Relaxed point defects in ZnTe (F-43m)

Each is one defect in a periodic cell, named by the atoms that it adds and removes. Nearby atoms may have rearranged, and its site needn't be the most stable one. Unless it was free, the lattice is the bulk crystal's, which may come from another functional.

One Te vacancy (Te31Zn32), relaxed in r2SCAN+rVV10:
63
Lattice="0 12.1633 0 -12.1633 0 0 -12.1633 12.1633 12.1633" pbc="T T T"
Zn -6.126 6.054 0.015
Zn -9.145 9.089 0.031
Zn -3.043 3.105 0.05
Zn -9.75 2.921 0.635
Te -4.556 1.538 1.524
Te -13.601 4.535 1.533
Te -7.674 4.535 1.514
Te -10.638 7.565 1.524
Te -4.556 7.574 1.524
Te -7.572 10.642 1.488
Te -13.704 10.642 1.559
Zn -11.526 2.921 2.412
Zn -6.07 3.105 2.997
Zn -15.15 6.054 3.032
Zn -12.131 9.089 3.017
Zn -9.064 6.093 3.098
Zn -6.029 9.132 3.051
Zn -15.156 12.267 3.094
Zn -8.827 11.909 3.335
Te -13.477 13.81 4.363
Te -10.647 4.535 4.487
Te -16.701 4.568 4.562
Te -13.675 7.621 4.561
Te -7.568 7.649 4.594
Te -10.673 10.642 4.589
Te -16.694 10.694 4.561
Te -7.573 13.756 4.589
Zn -12.146 6.054 6.036
Zn -12.209 12.267 6.041
Zn -15.101 15.177 5.987
Zn -15.197 9.147 6.083
Zn -9.111 9.132 6.132
Zn -18.214 12.194 6.111
Zn -9.164 15.268 6.092
Zn -18.228 18.244 6.097
Te -16.72 7.627 7.605
Te -19.764 10.694 7.631
Te -13.675 10.694 7.58
Te -16.72 13.748 7.605
Te -10.638 13.701 7.605
Te -19.763 16.732 7.624
Te -13.676 16.732 7.587
Te -10.638 19.737 7.605
Zn -18.242 9.147 9.128
Zn -12.165 9.132 9.078
Zn -15.225 12.194 9.099
Zn -12.111 15.268 9.119
Zn -15.211 18.244 9.114
Zn -21.23 12.267 9.169
Zn -18.338 15.177 9.224
Zn -21.293 18.218 9.175
Te -22.766 10.642 10.621
Te -16.745 10.694 10.649
Te -13.703 13.756 10.622
Te -16.738 16.732 10.649
Te -19.764 19.784 10.65
Te -13.708 19.812 10.617
Te -22.792 16.698 10.723
Te -19.962 13.81 10.848
Zn -12.449 11.909 11.876
Zn -18.283 12.267 12.116
Zn -12.212 18.257 12.113
Zn -15.247 21.295 12.16
